Relaxed point defects in SnLi3 (Fm-3m)

Each is one defect in a periodic cell, named by the atoms that it adds and removes. Nearby atoms may have rearranged, and its site needn't be the most stable one. Unless it was free, the lattice is the bulk crystal's, which may come from another functional.

One interstitial H atom (HLi24Sn8), relaxed in r2SCAN with the lattice free:
33
Lattice="6.5877 0.0026 -6.594 -6.5877 -6.5904 0.0026 -6.5877 6.5904 -0.0026" pbc="T T T"
Li 0.015 -3.205 -6.566
Sn -6.572 -0.065 -6.504
Li -4.841 -1.662 -4.983
Li -1.65 -1.642 -4.953
Li 1.68 -1.642 -4.953
Li -1.635 1.667 -4.978
Li 1.666 1.667 -4.978
Li -1.716 4.928 -4.986
Li -1.629 -4.927 -4.941
Li -4.929 1.663 -4.944
Sn -6.572 -3.222 -3.38
Li 0.015 -0.028 -3.421
Sn -3.276 -6.574 -3.313
Li -3.283 -3.314 -3.314
Sn 0.015 -3.267 -3.298
Sn -3.281 0.017 -3.316
Li -3.274 3.276 -3.316
Li -6.572 0.008 -3.212
Li -4.974 -4.932 -1.714
Li -1.684 -1.675 -1.667
Li -8.223 -1.647 -1.676
Li -4.922 -1.647 -1.676
Li -8.223 1.665 -1.667
Li -4.922 1.665 -1.667
Li -1.583 1.658 -1.717
Li -4.873 4.915 -1.67
H 0.015 0.666 -1.61
Sn -9.819 -3.319 -0.029
Sn -3.325 -3.319 -0.029
Li -9.845 0.029 -0.025
Sn -6.572 0.005 -0.022
Li -3.3 0.029 -0.025
Li -6.572 3.31 -0.038
